Relaxed structures from a DFT study of Mn on Cu's site in Cu (Fm-3m)

They can include metastable forms and reference structures, such as a clean host or a free molecule. Learned potentials proposed many of the starting structures, and made any amorphous part.

A periodic cell (Cu215Mn, net moment 4.4 μB), relaxed in r2SCAN:
216
Lattice="0 10.7276 10.7276 10.7276 0 10.7276 10.7276 10.7276 0" pbc="T T T"
Mn 0 0 0
Cu 1.81 1.81 0
Cu 3.585 3.585 0
Cu 5.364 5.364 0
Cu 7.142 7.142 0
Cu 8.917 8.917 0
Cu 1.81 0 1.81
Cu 0 1.81 1.81
Cu 3.583 1.793 1.793
Cu 1.793 3.583 1.793
Cu 5.366 3.577 1.789
Cu 3.577 5.366 1.789
Cu 7.15 5.362 1.789
Cu 8.935 7.145 1.793
Cu 5.362 7.15 1.789
Cu 7.145 8.935 1.793
Cu 10.728 8.917 1.81
Cu 8.917 10.728 1.81
Cu 3.585 0 3.585
Cu 1.793 1.793 3.583
Cu 5.366 1.789 3.577
Cu 0 3.585 3.585
Cu 3.578 3.578 3.578
Cu 7.152 3.576 3.576
Cu 1.789 5.366 3.577
Cu 5.364 5.364 3.577
Cu 8.938 5.362 3.577
Cu 7.149 7.149 3.578
Cu 10.728 7.142 3.585
Cu 3.576 7.152 3.576
Cu 5.362 8.938 3.577
Cu 8.935 8.935 3.583
Cu 7.142 10.728 3.585
Cu 10.728 10.728 3.572
Cu 5.364 0 5.364
Cu 3.577 1.789 5.366
Cu 7.15 1.789 5.362
Cu 1.789 3.577 5.366
Cu 5.364 3.577 5.364
Cu 8.938 3.577 5.362
Cu 0 5.364 5.364
Cu 3.577 5.364 5.364
Cu 7.151 5.364 5.364
Cu 10.728 5.364 5.364
Cu 1.789 7.15 5.362
Cu 5.364 7.151 5.364
Cu 8.938 7.15 5.366
Cu 12.517 7.15 5.366
Cu 3.577 8.938 5.362
Cu 7.15 8.938 5.366
Cu 10.728 8.94 5.363
Cu 14.305 8.938 5.366
Cu 5.364 10.728 5.364
Cu 8.94 10.728 5.363
Cu 12.515 10.728 5.363
Cu 7.15 12.517 5.366
Cu 10.728 12.515 5.363
Cu 8.938 14.305 5.366
Cu 7.142 0 7.142
Cu 8.935 1.793 7.145
Cu 7.149 3.578 7.149
Cu 10.728 3.585 7.142
Cu 0 7.142 7.142
Cu 3.578 7.149 7.149
Cu 1.793 8.935 7.145
Cu 3.585 10.728 7.142
Cu 5.362 1.789 7.15
Cu 3.576 3.576 7.152
Cu 1.789 5.362 7.15
Cu 5.364 5.364 7.151
Cu 8.938 5.366 7.15
Cu 12.517 5.366 7.15
Cu 7.152 7.152 7.152
Cu 10.728 7.152 7.152
Cu 14.303 7.152 7.152
Cu 5.366 8.938 7.15
Cu 8.94 8.94 7.152
Cu 12.515 8.94 7.152
Cu 16.089 8.938 7.15
Cu 7.152 10.728 7.152
Cu 10.728 10.728 7.151
Cu 14.303 10.728 7.152
Cu 5.366 12.517 7.15
Cu 8.94 12.515 7.152
Cu 12.515 12.515 7.152
Cu 7.152 14.303 7.152
Cu 10.728 14.303 7.152
Cu 8.938 16.089 7.15
Cu 8.917 0 8.917
Cu 7.145 1.793 8.935
Cu 10.728 1.81 8.917
Cu 5.362 3.577 8.938
Cu 8.935 3.583 8.935
Cu 3.577 5.362 8.938
Cu 7.15 5.366 8.938
Cu 10.728 5.363 8.94
Cu 14.305 5.366 8.938
Cu 1.793 7.145 8.935
Cu 5.366 7.15 8.938
Cu 8.94 7.152 8.94
Cu 12.515 7.152 8.94
Cu 16.089 7.15 8.938
Cu 0 8.917 8.917
Cu 3.583 8.935 8.935
Cu 7.152 8.94 8.94
Cu 10.728 8.94 8.94
Cu 14.303 8.94 8.94
Cu 1.81 10.728 8.917
Cu 5.363 10.728 8.94
Cu 8.94 10.728 8.94
Cu 12.515 10.728 8.94
Cu 16.092 10.728 8.94
Cu 7.152 12.515 8.94
Cu 10.728 12.515 8.94
Cu 14.303 12.515 8.94
Cu 5.366 14.305 8.938
Cu 8.94 14.303 8.94
Cu 12.515 14.303 8.94
Cu 7.15 16.089 8.938
Cu 10.728 16.092 8.94
Cu 8.917 1.81 10.728
Cu 7.142 3.585 10.728
Cu 10.728 3.572 10.728
Cu 5.364 5.364 10.728
Cu 8.94 5.363 10.728
Cu 12.515 5.363 10.728
Cu 3.585 7.142 10.728
Cu 7.152 7.152 10.728
Cu 10.728 7.151 10.728
Cu 14.303 7.152 10.728
Cu 1.81 8.917 10.728
Cu 5.363 8.94 10.728
Cu 8.94 8.94 10.728
Cu 12.515 8.94 10.728
Cu 16.092 8.94 10.728
Cu 3.572 10.728 10.728
Cu 7.151 10.728 10.728
Cu 10.728 10.728 10.728
Cu 14.304 10.728 10.728
Cu 17.884 10.728 10.728
Cu 5.363 12.515 10.728
Cu 8.94 12.515 10.728
Cu 12.515 12.515 10.728
Cu 16.092 12.515 10.728
Cu 7.152 14.303 10.728
Cu 10.728 14.304 10.728
Cu 14.303 14.303 10.728
Cu 8.94 16.092 10.728
Cu 12.515 16.092 10.728
Cu 10.728 17.884 10.728
Cu 7.15 5.366 12.517
Cu 10.728 5.363 12.515
Cu 5.366 7.15 12.517
Cu 8.94 7.152 12.515
Cu 12.515 7.152 12.515
Cu 7.152 8.94 12.515
Cu 10.728 8.94 12.515
Cu 14.303 8.94 12.515
Cu 5.363 10.728 12.515
Cu 8.94 10.728 12.515
Cu 12.515 10.728 12.515
Cu 16.092 10.728 12.515
Cu 7.152 12.515 12.515
Cu 10.728 12.515 12.515
Cu 14.303 12.515 12.515
Cu 17.873 12.521 12.521
Cu 8.94 14.303 12.515
Cu 12.515 14.303 12.515
Cu 16.089 14.305 12.517
Cu 19.662 14.31 12.521
Cu 10.728 16.092 12.515
Cu 14.305 16.089 12.517
Cu 12.521 17.873 12.521
Cu 14.31 19.662 12.521
Cu 8.938 5.366 14.305
Cu 7.152 7.152 14.303
Cu 10.728 7.152 14.303
Cu 5.366 8.938 14.305
Cu 8.94 8.94 14.303
Cu 12.515 8.94 14.303
Cu 7.152 10.728 14.303
Cu 10.728 10.728 14.304
Cu 14.303 10.728 14.303
Cu 8.94 12.515 14.303
Cu 12.515 12.515 14.303
Cu 16.089 12.517 14.305
Cu 19.662 12.521 14.31
Cu 10.728 14.303 14.303
Cu 14.303 14.303 14.303
Cu 17.877 14.306 14.306
Cu 12.517 16.089 14.305
Cu 16.091 16.091 14.304
Cu 14.306 17.877 14.306
Cu 12.521 19.662 14.31
Cu 8.938 7.15 16.089
Cu 7.15 8.938 16.089
Cu 10.728 8.94 16.092
Cu 8.94 10.728 16.092
Cu 12.515 10.728 16.092
Cu 10.728 12.515 16.092
Cu 14.305 12.517 16.089
Cu 12.517 14.305 16.089
Cu 16.091 14.304 16.091
Cu 14.304 16.091 16.091
Cu 17.878 16.091 16.091
Cu 16.091 17.878 16.091
Cu 10.728 10.728 17.884
Cu 12.521 12.521 17.873
Cu 14.306 14.306 17.877
Cu 16.091 16.091 17.878
Cu 17.877 17.877 17.877
Cu 19.662 19.662 17.873
Cu 14.31 12.521 19.662
Cu 12.521 14.31 19.662
Cu 19.662 17.873 19.662
Cu 17.873 19.662 19.662
